Relaxed structures from a DFT study of these cases:
- bis(ethylcyclopentadienyl)ruthenium adsorbed on a full inhibitor layer of pyrrole (bound by pyrrole → C4H4N* + ½ H2; 4.0 per nm²) on bare Cu(111)
- the reaction Ru(EtCp)2 → C14H17Ru* + H* (by C-H scission; Ru(EtCp)2 = bis(ethylcyclopentadienyl)ruthenium) at a full inhibitor layer of pyrrole (bound by pyrrole → C4H4N* + ½ H2; 4.0 per nm²) on bare Cu(111)
- the reaction Ru(EtCp)2 → Ru(EtCp)* + EtCp* (Ru(EtCp)2 = bis(ethylcyclopentadienyl)ruthenium) at a full inhibitor layer of pyrrole (bound by pyrrole → C4H4N* + ½ H2; 4.0 per nm²) on bare Cu(111)
- bis(ethylcyclopentadienyl)ruthenium adsorbed on a full inhibitor layer of pyrrole (bound by pyrrole → C4H4N* + ½ H2; 4.0 per nm²), less one molecule per cell, on bare Cu(111)
- the reaction Ru(EtCp)2 → C14H17Ru* + H* (by C-H scission; Ru(EtCp)2 = bis(ethylcyclopentadienyl)ruthenium) at a full inhibitor layer of pyrrole (bound by pyrrole → C4H4N* + ½ H2; 4.0 per nm²), less one molecule per cell, on bare Cu(111)

They can include metastable forms and reference structures, such as a clean host or a free molecule. Learned potentials proposed many of the starting structures, and made any amorphous part.

A slab (C20Cu108H20N5), relaxed in r2SCAN+rVV10 with the first 54 atoms held:
153
Lattice="13.0813 0 0 -6.5407 11.3288 0 0 0 25" pbc="T T F"
Cu 2.907 0 6
Cu 7.267 0 6
Cu 11.628 0 6
Cu 0.727 1.259 6
Cu 5.087 1.259 6
Cu 9.448 1.259 6
Cu -1.454 2.518 6
Cu 2.907 2.518 6
Cu 7.267 2.518 6
Cu 0.727 3.776 6
Cu 5.087 3.776 6
Cu 9.448 3.776 6
Cu -1.454 5.035 6
Cu 2.907 5.035 6
Cu 7.267 5.035 6
Cu -3.634 6.294 6
Cu 0.727 6.294 6
Cu 5.087 6.294 6
Cu -1.454 7.553 6
Cu 2.907 7.553 6
Cu 7.267 7.553 6
Cu -3.634 8.811 6
Cu 0.727 8.811 6
Cu 5.087 8.811 6
Cu -5.814 10.07 6
Cu -1.453 10.07 6
Cu 2.907 10.07 6
Cu 1.454 0 8.056
Cu 5.814 0 8.056
Cu 10.174 0 8.056
Cu -0.727 1.259 8.056
Cu 3.634 1.259 8.056
Cu 7.994 1.259 8.056
Cu 1.454 2.518 8.056
Cu 5.814 2.518 8.056
Cu 10.174 2.518 8.056
Cu -0.727 3.776 8.056
Cu 3.634 3.776 8.056
Cu 7.994 3.776 8.056
Cu -2.907 5.035 8.056
Cu 1.454 5.035 8.056
Cu 5.814 5.035 8.056
Cu -0.727 6.294 8.056
Cu 3.634 6.294 8.056
Cu 7.994 6.294 8.056
Cu -2.907 7.553 8.056
Cu 1.454 7.553 8.056
Cu 5.814 7.553 8.056
Cu -5.087 8.811 8.056
Cu -0.727 8.811 8.056
Cu 3.634 8.811 8.056
Cu -2.907 10.07 8.056
Cu 1.454 10.07 8.056
Cu 5.814 10.07 8.056
Cu -4.352 7.538 10.049
Cu 2.177 1.233 10.075
Cu 6.526 1.227 10.099
Cu -0.016 2.504 10.088
Cu 4.356 2.484 10.078
Cu 8.733 2.497 10.102
Cu 10.887 3.744 10.138
Cu 2.17 3.767 10.067
Cu 6.529 3.781 10.07
Cu -0.008 5.029 10.134
Cu 8.683 5.019 10.114
Cu 4.355 5.055 10.086
Cu -2.183 6.25 10.081
Cu 2.15 6.295 10.123
Cu 6.525 6.288 10.093
Cu 0.003 7.52 10.095
Cu -2.166 8.808 10.086
Cu 2.187 8.811 10.102
Cu 6.522 8.806 10.068
Cu -4.355 10.06 10.074
Cu -0.004 10.072 10.123
Cu 4.346 10.053 10.139
Cu -2.166 11.307 10.146
Cu 6.495 11.315 10.117
Cu 8.712 0.017 10.172
Cu 10.894 1.225 10.172
Cu 4.36 7.534 10.157
Cu 7.213 2.533 12.019
Cu 5.027 3.735 12.036
Cu 7.331 7.573 12.028
Cu 0.762 1.213 12.105
Cu 2.868 2.501 12.09
Cu 0.759 3.743 12.105
Cu 9.356 3.85 12.145
Cu 2.913 5.003 12.074
Cu -3.64 6.311 12.088
Cu -1.49 7.501 12.064
Cu -3.637 8.789 12.095
Cu 0.708 8.761 12.065
Cu 2.842 10.042 12.146
Cu -5.759 10.058 12.083
Cu -3.642 11.305 12.134
Cu 7.256 0.02 12.209
Cu 5.027 1.292 12.193
Cu -1.355 2.485 12.163
Cu -1.481 5.002 12.177
Cu 7.199 5.039 12.185
Cu 2.912 7.523 12.169
Cu 5.174 8.735 12.151
Cu -1.487 9.971 12.211
Cu 9.441 1.322 12.254
Cu 0.714 6.261 12.253
Cu 5.099 6.265 12.254
Cu 5.112 11.255 12.274
N 6.179 5.592 13.917
N 6.672 0.036 14.145
N 9.865 2.145 14.073
N 4.586 10.392 14.055
N 0.687 6.218 14.17
C 5.777 1.073 14.309
C 11.223 2.33 14.276
C 9.286 3.385 14.269
H 4.757 4.033 14.333
C 5.185 9.171 14.303
C -0.602 10.208 14.296
C 3.233 10.198 14.282
H 11.857 1.466 14.423
H 6.136 2.085 14.445
H 8.214 3.479 14.409
H 7.678 7.069 14.353
H 6.26 9.114 14.415
H -0.101 9.255 14.419
H 2.573 11.05 14.384
C -1.958 10.497 14.545
C 4.48 0.586 14.557
C -1.576 3.674 14.603
C 10.267 4.348 14.595
H 2.494 5.144 14.571
H -1.135 7.259 14.577
C 5.545 4.664 14.732
C 7.055 6.275 14.747
C 4.228 8.216 14.708
C 2.986 8.869 14.693
H 3.612 1.168 14.832
H -2.726 9.791 14.825
H -0.621 4.076 14.913
H -3.001 5.368 14.894
C 1.624 5.634 14.989
C -0.262 6.772 14.995
H 4.429 7.209 15.043
H 2.044 8.455 15.025
C 6.011 4.756 16.024
C 6.983 5.786 16.032
C 1.279 5.817 16.315
C 0.066 6.547 16.32
H 5.682 4.165 16.865
H 7.553 6.134 16.88
H 1.835 5.473 17.173
H -0.498 6.866 17.183

A slab (C34Cu108H38N5Ru), relaxed in r2SCAN+rVV10 with the first 54 atoms held:
186
Lattice="13.0813 0 0 -6.5407 11.3288 0 0 0 27.5" pbc="T T F"
Cu 2.907 0 6
Cu 7.267 0 6
Cu 11.628 0 6
Cu 0.727 1.259 6
Cu 5.087 1.259 6
Cu 9.448 1.259 6
Cu -1.454 2.518 6
Cu 2.907 2.518 6
Cu 7.267 2.518 6
Cu 0.727 3.776 6
Cu 5.087 3.776 6
Cu 9.448 3.776 6
Cu -1.454 5.035 6
Cu 2.907 5.035 6
Cu 7.267 5.035 6
Cu -3.634 6.294 6
Cu 0.727 6.294 6
Cu 5.087 6.294 6
Cu -1.454 7.553 6
Cu 2.907 7.553 6
Cu 7.267 7.553 6
Cu -3.634 8.811 6
Cu 0.727 8.811 6
Cu 5.087 8.811 6
Cu -5.814 10.07 6
Cu -1.453 10.07 6
Cu 2.907 10.07 6
Cu 1.454 0 8.055
Cu 5.814 0 8.055
Cu 10.174 0 8.055
Cu -0.727 1.259 8.055
Cu 3.634 1.259 8.055
Cu 7.994 1.259 8.055
Cu 1.454 2.518 8.055
Cu 5.814 2.518 8.055
Cu 10.174 2.518 8.055
Cu -0.727 3.776 8.055
Cu 3.634 3.776 8.055
Cu 7.994 3.776 8.055
Cu -2.907 5.035 8.055
Cu 1.454 5.035 8.055
Cu 5.814 5.035 8.055
Cu -0.727 6.294 8.055
Cu 3.634 6.294 8.055
Cu 7.994 6.294 8.055
Cu -2.907 7.553 8.055
Cu 1.454 7.553 8.055
Cu 5.814 7.553 8.055
Cu -5.087 8.811 8.055
Cu -0.727 8.811 8.055
Cu 3.634 8.811 8.055
Cu -2.907 10.07 8.055
Cu 1.454 10.07 8.055
Cu 5.814 10.07 8.055
Cu 2.184 1.247 10.099
Cu 6.535 1.25 10.131
Cu 10.876 1.245 10.113
Cu 0.006 2.511 10.079
Cu 4.331 2.498 10.111
Cu 8.714 2.498 10.144
Cu 2.17 3.749 10.11
Cu 10.892 3.748 10.07
Cu 6.539 3.754 10.108
Cu 0.029 5.017 10.12
Cu 4.345 5.019 10.058
Cu 8.706 4.999 10.107
Cu -2.188 6.282 10.074
Cu 2.144 6.29 10.12
Cu 6.538 6.283 10.112
Cu -0.007 7.533 10.091
Cu 4.348 7.538 10.072
Cu 8.684 7.538 10.095
Cu -2.174 8.796 10.087
Cu 2.187 8.826 10.113
Cu 6.54 8.775 10.102
Cu -4.368 10.069 10.08
Cu -0.002 10.068 10.107
Cu 4.334 10.057 10.099
Cu -2.178 11.307 10.12
Cu 6.533 11.324 10.084
Cu 2.169 11.324 10.227
Cu -1.438 5.011 12.036
Cu 0.731 1.244 12.122
Cu 4.981 1.303 12.129
Cu -1.372 2.506 12.09
Cu 5.039 3.787 12.085
Cu 2.895 5.015 12.079
Cu 7.237 5.018 12.147
Cu 5.04 6.246 12.085
Cu 9.431 6.297 12.071
Cu -1.505 7.528 12.112
Cu 2.926 7.521 12.11
Cu -3.662 8.811 12.068
Cu 0.746 8.777 12.068
Cu 5.091 8.761 12.064
Cu -1.493 9.971 12.144
Cu 7.253 10.036 12.079
Cu -3.678 11.315 12.133
Cu 5.099 11.283 12.079
Cu 7.238 2.545 12.175
Cu 0.711 3.745 12.246
Cu 9.518 3.846 12.152
Cu 0.706 6.29 12.231
Cu 0.673 11.32 12.218
Cu 9.502 1.283 12.256
Cu 2.827 2.499 12.266
Cu 7.237 7.511 12.258
Cu 2.914 10.048 12.286
N -0.41 11.236 13.924
H 11.782 0.966 13.998
N 9.347 2.173 14.042
N 0.149 6.814 14.034
H -5.419 11.02 14.043
H -1.922 6.204 14.088
H 5.044 8.655 14.143
H 2.304 5.137 14.164
N 7.35 7.262 14.166
N 3.25 9.873 14.177
C 5.169 0.855 14.251
H 5.441 1.903 14.291
C 8.011 2.334 14.342
C 9.933 3.401 14.284
H 11.015 3.485 14.333
C -0.921 10.024 14.322
H 7.406 1.452 14.448
H -3.831 8.188 14.409
H -0.27 9.163 14.37
Ru 1.054 2.384 14.508
C -1.11 6.707 14.604
H 5.529 6.285 14.711
C 4.197 9.023 14.716
C 7.754 3.634 14.802
C 2.024 4.346 14.847
C 8.977 4.322 14.76
H 2.007 7.552 14.804
C 0.647 0.201 14.885
C 4.087 0.234 14.897
C 12.414 0.785 14.865
C 8.415 7.715 14.906
C -2.166 10.203 14.949
H 3.87 3.096 14.96
C 0.961 7.354 14.998
H 9.154 5.334 15.098
C 6.472 6.694 15.052
H 1.625 10.928 15.054
H 6.819 4.02 15.176
C 2.463 10.275 15.217
H 3.202 0.72 15.265
C 2.865 3.29 15.302
H -2.75 9.433 15.422
H -0.043 4.931 15.471
C 0.802 4.274 15.578
C -1.08 7.152 15.916
C 4.004 8.885 16.078
C 11.861 0.625 16.153
C 8.216 7.447 16.247
C 0.245 7.556 16.169
C -5.705 11.023 16.22
C 6.965 6.789 16.34
H 10.872 0.953 16.443
C 2.187 2.636 16.381
C 2.896 9.697 16.4
C 0.936 3.273 16.59
H -1.915 7.156 16.599
H -4.813 10.515 16.56
H 4.627 8.308 16.741
H 11.206 3.23 16.774
H 2.57 1.817 16.972
C 6.232 11.257 16.974
H -4.201 7.696 17.062
H 0.642 7.967 17.083
H 6.483 6.433 17.238
H 2.461 9.853 17.376
H -1.315 4.755 17.456
C -1.352 3.677 17.619
C 0.046 3.095 17.772
H 0.009 2.041 18.042
H 5.237 10.042 18.385
C 5.981 10.847 18.392
H -1.943 3.492 18.517
H 0.555 3.6 18.604
H -5.415 9.512 18.64
H 12.046 0.342 18.938
C -5.855 10.381 19.133
H -5.095 11.167 19.165
H 6.99 10.099 20.159

A slab (C20Cu108H20N5), relaxed in r2SCAN+rVV10 with the first 54 atoms held:
153
Lattice="13.0813 0 0 -6.5407 11.3288 0 0 0 25" pbc="T T F"
Cu 2.907 0 6
Cu 7.267 0 6
Cu 11.628 0 6
Cu 0.727 1.259 6
Cu 5.087 1.259 6
Cu 9.448 1.259 6
Cu -1.454 2.518 6
Cu 2.907 2.518 6
Cu 7.267 2.518 6
Cu 0.727 3.776 6
Cu 5.087 3.776 6
Cu 9.448 3.776 6
Cu -1.454 5.035 6
Cu 2.907 5.035 6
Cu 7.267 5.035 6
Cu -3.634 6.294 6
Cu 0.727 6.294 6
Cu 5.087 6.294 6
Cu -1.454 7.553 6
Cu 2.907 7.553 6
Cu 7.267 7.553 6
Cu -3.634 8.811 6
Cu 0.727 8.811 6
Cu 5.087 8.811 6
Cu -5.814 10.07 6
Cu -1.453 10.07 6
Cu 2.907 10.07 6
Cu 1.454 0 8.056
Cu 5.814 0 8.056
Cu 10.174 0 8.056
Cu -0.727 1.259 8.056
Cu 3.634 1.259 8.056
Cu 7.994 1.259 8.056
Cu 1.454 2.518 8.056
Cu 5.814 2.518 8.056
Cu 10.174 2.518 8.056
Cu -0.727 3.776 8.056
Cu 3.634 3.776 8.056
Cu 7.994 3.776 8.056
Cu -2.907 5.035 8.056
Cu 1.454 5.035 8.056
Cu 5.814 5.035 8.056
Cu -0.727 6.294 8.056
Cu 3.634 6.294 8.056
Cu 7.994 6.294 8.056
Cu -2.907 7.553 8.056
Cu 1.454 7.553 8.056
Cu 5.814 7.553 8.056
Cu -5.087 8.811 8.056
Cu -0.727 8.811 8.056
Cu 3.634 8.811 8.056
Cu -2.907 10.07 8.056
Cu 1.454 10.07 8.056
Cu 5.814 10.07 8.056
Cu -4.352 7.538 10.049
Cu 2.177 1.233 10.076
Cu 6.526 1.226 10.1
Cu -0.016 2.505 10.088
Cu 4.355 2.484 10.077
Cu 8.732 2.497 10.102
Cu 10.887 3.746 10.138
Cu 2.169 3.767 10.067
Cu 6.53 3.782 10.07
Cu -0.008 5.029 10.135
Cu 8.683 5.019 10.114
Cu 4.354 5.056 10.086
Cu -2.183 6.25 10.081
Cu 2.15 6.296 10.124
Cu 6.525 6.288 10.092
Cu 0.002 7.52 10.094
Cu -2.166 8.808 10.086
Cu 2.188 8.811 10.102
Cu 6.522 8.806 10.069
Cu -4.356 10.061 10.074
Cu -0.004 10.071 10.123
Cu 4.346 10.053 10.14
Cu -2.167 11.308 10.147
Cu 6.494 11.315 10.118
Cu 8.71 0.017 10.174
Cu 10.894 1.224 10.169
Cu 4.36 7.534 10.156
Cu 7.214 2.531 12.019
Cu 5.027 3.737 12.034
Cu 7.332 7.572 12.028
Cu 0.761 1.213 12.105
Cu 2.867 2.502 12.089
Cu 0.758 3.742 12.106
Cu 9.355 3.85 12.144
Cu 2.912 5.002 12.073
Cu -3.638 6.31 12.089
Cu -1.489 7.502 12.065
Cu -3.635 8.789 12.096
Cu 0.709 8.759 12.064
Cu 2.841 10.043 12.148
Cu -5.759 10.056 12.084
Cu -3.642 11.304 12.136
Cu 7.252 0.015 12.213
Cu 5.026 1.296 12.193
Cu -1.356 2.484 12.159
Cu -1.481 5.002 12.177
Cu 7.2 5.039 12.187
Cu 2.914 7.524 12.169
Cu 5.174 8.734 12.151
Cu -1.485 9.973 12.208
Cu 9.442 1.321 12.254
Cu 0.714 6.261 12.252
Cu 5.099 6.264 12.251
Cu 5.112 11.254 12.274
N 6.189 5.594 13.916
N 6.652 0.035 14.143
N 9.874 2.151 14.07
N 4.583 10.405 14.061
N 0.688 6.22 14.169
C 5.787 1.097 14.307
C 11.231 2.34 14.275
C 9.292 3.389 14.271
H 4.772 4.032 14.335
C 5.179 9.18 14.298
C -0.654 10.228 14.303
C 3.229 10.212 14.281
H 11.867 1.476 14.422
H 6.174 2.1 14.436
H 8.22 3.478 14.409
H 7.677 7.084 14.35
H 6.253 9.118 14.414
H -0.178 9.263 14.43
H 2.571 11.063 14.391
C 4.478 0.647 14.564
C -1.573 3.683 14.612
C 10.269 4.352 14.607
H 2.502 5.153 14.562
H -1.135 7.256 14.584
C -1.999 10.557 14.561
C 5.548 4.676 14.736
C 7.05 6.294 14.748
C 4.218 8.221 14.684
C 2.976 8.878 14.672
H 3.628 1.255 14.839
H -2.787 9.874 14.84
H -0.619 4.087 14.923
H -3.003 5.37 14.909
C 1.634 5.645 14.983
C -0.255 6.778 14.998
H 4.415 7.211 15.012
H 2.031 8.464 14.998
C 5.993 4.792 16.033
C 6.96 5.827 16.04
C 1.301 5.837 16.312
C 0.086 6.565 16.322
H 5.654 4.213 16.879
H 7.517 6.19 16.89
H 1.867 5.503 17.167
H -0.471 6.888 17.187

A slab (C34Cu108H38N5Ru), relaxed in r2SCAN+rVV10 with the first 54 atoms held:
186
Lattice="13.0813 0 0 -6.5407 11.3288 0 0 0 27.5" pbc="T T F"
Cu 2.907 0 6
Cu 7.267 0 6
Cu 11.628 0 6
Cu 0.727 1.259 6
Cu 5.087 1.259 6
Cu 9.448 1.259 6
Cu -1.454 2.518 6
Cu 2.907 2.518 6
Cu 7.267 2.518 6
Cu 0.727 3.776 6
Cu 5.087 3.776 6
Cu 9.448 3.776 6
Cu -1.454 5.035 6
Cu 2.907 5.035 6
Cu 7.267 5.035 6
Cu -3.634 6.294 6
Cu 0.727 6.294 6
Cu 5.087 6.294 6
Cu -1.454 7.553 6
Cu 2.907 7.553 6
Cu 7.267 7.553 6
Cu -3.634 8.811 6
Cu 0.727 8.811 6
Cu 5.087 8.811 6
Cu -5.814 10.07 6
Cu -1.453 10.07 6
Cu 2.907 10.07 6
Cu 1.454 0 8.055
Cu 5.814 0 8.055
Cu 10.174 0 8.055
Cu -0.727 1.259 8.055
Cu 3.634 1.259 8.055
Cu 7.994 1.259 8.055
Cu 1.454 2.518 8.055
Cu 5.814 2.518 8.055
Cu 10.174 2.518 8.055
Cu -0.727 3.776 8.055
Cu 3.634 3.776 8.055
Cu 7.994 3.776 8.055
Cu -2.907 5.035 8.055
Cu 1.454 5.035 8.055
Cu 5.814 5.035 8.055
Cu -0.727 6.294 8.055
Cu 3.634 6.294 8.055
Cu 7.994 6.294 8.055
Cu -2.907 7.553 8.055
Cu 1.454 7.553 8.055
Cu 5.814 7.553 8.055
Cu -5.087 8.811 8.055
Cu -0.727 8.811 8.055
Cu 3.634 8.811 8.055
Cu -2.907 10.07 8.055
Cu 1.454 10.07 8.055
Cu 5.814 10.07 8.055
Cu 8.738 0.013 10.142
Cu 2.153 1.24 10.137
Cu 6.526 1.226 10.099
Cu 0.01 2.484 10.11
Cu 4.34 2.486 10.103
Cu 8.725 2.496 10.101
Cu 10.889 3.746 10.115
Cu 2.168 3.758 10.08
Cu 6.516 3.764 10.054
Cu -0.02 5.03 10.147
Cu 4.335 5.033 10.059
Cu 8.705 5.029 10.081
Cu -2.201 6.254 10.115
Cu 2.143 6.285 10.126
Cu 6.527 6.308 10.089
Cu 0.004 7.523 10.091
Cu 8.708 7.538 10.083
Cu 4.338 7.553 10.097
Cu -2.153 8.813 10.076
Cu 2.187 8.812 10.103
Cu 6.549 8.783 10.105
Cu -4.35 10.071 10.061
Cu 0.001 10.071 10.119
Cu 4.373 10.056 10.127
Cu -2.167 11.321 10.133
Cu 13.061 0.02 10.154
Cu 10.902 1.218 10.156
Cu 7.193 2.538 12.036
Cu -3.604 8.809 12.035
Cu 7.322 0.013 12.144
Cu -1.357 2.486 12.092
Cu 0.755 3.748 12.103
Cu 5.03 3.795 12.085
Cu 9.322 3.844 12.108
Cu 2.9 5.007 12.096
Cu 7.174 5.01 12.056
Cu 5.036 6.245 12.088
Cu 9.436 6.298 12.148
Cu -1.485 7.521 12.061
Cu 5.136 8.684 12.123
Cu 0.72 8.774 12.073
Cu -5.736 10.023 12.057
Cu 2.883 10.039 12.131
Cu -3.603 11.297 12.122
Cu 5.032 1.318 12.186
Cu 9.466 1.319 12.239
Cu 2.871 2.525 12.151
Cu -1.489 4.986 12.209
Cu 2.895 7.517 12.157
Cu 7.305 7.495 12.208
Cu -1.454 10.016 12.212
Cu 0.701 6.274 12.264
Cu 5.113 11.232 12.294
Cu 0.832 1.242 12.567
H -6.417 11.142 13.023
N 9.873 2.218 14.038
N 7.841 7.043 14.043
N 4.514 10.302 14.019
N 6.989 0.12 14.14
C 11.233 2.457 14.129
C 6.168 1.219 14.215
C 9.268 3.445 14.229
N 0.611 6.431 14.182
H 11.916 1.638 14.332
H 6.589 2.21 14.34
H 6.213 9.028 14.324
C 5.133 9.087 14.259
C 3.187 10.121 14.332
C -0.376 10.354 14.267
C 4.821 0.85 14.366
H 8.209 3.524 14.423
C -1.589 3.831 14.38
C 10.227 4.462 14.448
H -3.699 8.475 14.393
H 0.04 9.366 14.432
C -1.72 10.746 14.403
H 2.518 10.968 14.394
C 1.442 1.383 14.454
H 6.392 5.535 14.497
H -1.309 7.338 14.486
H 4.006 1.501 14.634
H -0.643 4.249 14.697
H 2.476 5.53 14.686
H -2.545 10.127 14.715
H -3.064 5.474 14.769
C -4.34 7.723 14.833
C 4.197 8.155 14.756
C 2.961 8.813 14.804
C 7.183 6.169 14.881
C -0.42 6.923 14.949
H 1.66 3.554 14.967
H -4.866 10.53 14.976
C 1.544 5.935 15.057
H 4.425 7.159 15.104
C 1.847 0.237 15.245
C 1.841 2.524 15.233
H 2.035 8.415 15.19
H 10.799 0.459 16.081
C 8.657 7.294 16.144
C 7.654 6.297 16.174
C -0.148 6.737 16.292
C 2.536 0.663 16.433
C 2.517 2.099 16.42
C 1.116 6.101 16.361
Ru 0.499 1.339 16.533
H 5.896 9.455 16.654
H 11.163 3.039 16.806
C 11.462 0.815 16.853
H 7.315 5.741 17.036
H -3.834 7.653 16.974
H -2.47 10.631 16.972
H -0.784 7.019 17.117
C 11.655 2.179 17.233
H 2.935 2.745 17.178
H 1.652 5.811 17.253
C -3.339 11.107 17.443
C 5.816 9.824 17.678
H -4.02 10.291 17.705
C 5.754 11.317 17.673
H 3.679 9.474 17.815
H 6.727 9.505 18.192
C -0.472 2.212 18.288
H 4.664 8.106 18.335
C 4.592 9.195 18.345
H 4.443 1.242 18.45
C -0.084 0.864 18.562
C 3.672 0.509 18.694
H -0.108 3.098 18.786
H 2.85 1.04 19.176
H 0.629 0.544 19.308
H 4.495 9.524 19.382
H -2.444 11.139 19.415

A slab (C34Cu108H38N5Ru), relaxed in r2SCAN+rVV10 with the first 54 atoms held:
186
Lattice="13.0813 0 0 -6.5407 11.3288 0 0 0 27.5" pbc="T T F"
Cu 2.907 0 6
Cu 7.267 0 6
Cu 11.628 0 6
Cu 0.727 1.259 6
Cu 5.087 1.259 6
Cu 9.448 1.259 6
Cu -1.454 2.518 6
Cu 2.907 2.518 6
Cu 7.267 2.518 6
Cu 0.727 3.776 6
Cu 5.087 3.776 6
Cu 9.448 3.776 6
Cu -1.454 5.035 6
Cu 2.907 5.035 6
Cu 7.267 5.035 6
Cu -3.634 6.294 6
Cu 0.727 6.294 6
Cu 5.087 6.294 6
Cu -1.454 7.553 6
Cu 2.907 7.553 6
Cu 7.267 7.553 6
Cu -3.634 8.811 6
Cu 0.727 8.811 6
Cu 5.087 8.811 6
Cu -5.814 10.07 6
Cu -1.453 10.07 6
Cu 2.907 10.07 6
Cu 1.454 0 8.055
Cu 5.814 0 8.055
Cu 10.174 0 8.055
Cu -0.727 1.259 8.055
Cu 3.634 1.259 8.055
Cu 7.994 1.259 8.055
Cu 1.454 2.518 8.055
Cu 5.814 2.518 8.055
Cu 10.174 2.518 8.055
Cu -0.727 3.776 8.055
Cu 3.634 3.776 8.055
Cu 7.994 3.776 8.055
Cu -2.907 5.035 8.055
Cu 1.454 5.035 8.055
Cu 5.814 5.035 8.055
Cu -0.727 6.294 8.055
Cu 3.634 6.294 8.055
Cu 7.994 6.294 8.055
Cu -2.907 7.553 8.055
Cu 1.454 7.553 8.055
Cu 5.814 7.553 8.055
Cu -5.087 8.811 8.055
Cu -0.727 8.811 8.055
Cu 3.634 8.811 8.055
Cu -2.907 10.07 8.055
Cu 1.454 10.07 8.055
Cu 5.814 10.07 8.055
Cu -4.349 7.545 10.05
Cu -4.359 10.067 10.048
Cu 2.153 1.225 10.137
Cu 6.52 1.215 10.092
Cu 10.901 1.227 10.147
Cu 0.01 2.486 10.108
Cu 4.339 2.474 10.084
Cu 8.721 2.493 10.096
Cu 2.17 3.758 10.071
Cu 6.523 3.771 10.072
Cu 10.881 3.756 10.116
Cu -0.014 5.035 10.149
Cu 8.676 5.025 10.092
Cu 4.349 5.053 10.082
Cu -2.179 6.25 10.088
Cu 2.148 6.295 10.117
Cu 6.518 6.282 10.081
Cu 0.009 7.523 10.097
Cu 4.365 7.532 10.146
Cu -2.168 8.814 10.1
Cu 2.194 8.816 10.108
Cu 6.53 8.817 10.07
Cu -0.004 10.07 10.119
Cu 4.364 10.057 10.133
Cu 8.735 0.013 10.151
Cu 13.069 0.017 10.188
Cu -2.187 11.307 10.153
Cu 7.182 2.509 12.026
Cu 5.008 3.732 12.029
Cu 7.315 7.526 12.01
Cu 7.33 0.002 12.15
Cu -1.367 2.503 12.089
Cu 2.863 2.507 12.125
Cu 0.756 3.769 12.088
Cu 9.302 3.853 12.095
Cu 2.904 5.009 12.072
Cu -3.638 6.3 12.076
Cu -1.482 7.51 12.064
Cu 5.167 8.724 12.145
Cu -3.625 8.762 12.12
Cu 0.72 8.766 12.074
Cu -5.763 10.016 12.098
Cu 5.014 1.271 12.187
Cu 9.454 1.351 12.244
Cu -1.484 4.994 12.209
Cu 7.168 5.028 12.18
Cu 5.083 6.254 12.25
Cu 2.918 7.528 12.15
Cu -1.445 9.999 12.221
Cu 2.881 10.042 12.159
Cu -3.651 11.269 12.17
Cu 5.111 11.279 12.245
Cu 0.721 6.28 12.281
Cu 0.776 1.222 12.459
H -4.379 9.918 13.066
N 6.182 5.579 13.93
N 9.828 2.351 14.032
N 7.019 0.08 14.149
C 11.188 2.594 14.124
N 4.714 10.501 14.051
C 6.203 1.186 14.215
C 9.214 3.572 14.243
N 0.767 6.425 14.206
H 11.873 1.771 14.309
H 6.627 2.176 14.342
C 5.298 9.262 14.254
C -0.352 10.32 14.287
C 3.37 10.328 14.307
C 4.854 0.821 14.377
C 1.312 1.33 14.366
H 8.151 3.644 14.439
C -1.642 3.965 14.395
H 4.768 4.01 14.354
H 7.65 7.088 14.36
H 6.372 9.187 14.363
H 0.059 9.331 14.45
C -1.693 10.718 14.43
H 2.71 11.179 14.391
C 10.173 4.584 14.476
H 4.041 1.474 14.649
H 1.454 3.564 14.646
H 2.677 5.561 14.629
H -1.135 7.325 14.593
H -0.699 4.389 14.71
C 4.33 8.317 14.66
C 3.1 9 14.693
H -2.523 10.095 14.723
C 5.518 4.683 14.757
H -3.121 5.599 14.775
C 7.01 6.312 14.766
C 1.681 2.571 15.01
C 1.772 5.994 15.036
C -0.214 6.944 15.019
H 4.52 7.305 14.984
H 2.159 8.6 15.042
H -4.854 10.571 15.124
C 1.797 0.309 15.271
C 5.918 4.848 16.065
C 6.878 5.891 16.07
H 10.636 0.854 16.177
C 2.415 2.315 16.211
C 0.162 6.841 16.347
C 2.496 0.894 16.383
C 1.439 6.228 16.357
Ru 0.437 1.49 16.487
H 5.36 9.719 16.656
C 11.372 1.139 16.911
H 2.823 3.066 16.872
H -1.807 3.38 16.9
H 5.557 4.291 16.916
H 7.405 6.287 16.925
H -2.398 11.045 17.012
H 2.047 5.999 17.219
H -0.415 7.162 17.201
C -1.373 2.474 17.291
C 3.24 0.157 17.454
C 12.166 0.23 17.677
C 5.525 10.069 17.676
H -3.91 10.643 17.796
H 6.477 9.642 18.006
H 3.43 9.965 18.229
H 4.366 1.794 18.319
C -0.366 2.403 18.296
C -0.088 1.022 18.535
H 4.328 8.477 18.538
C 3.653 1.029 18.633
C 4.388 9.566 18.568
H 0.102 3.245 18.783
H 2.792 1.537 19.071
H 0.628 0.627 19.242
H 4.132 0.432 19.41
H 4.533 9.876 19.605
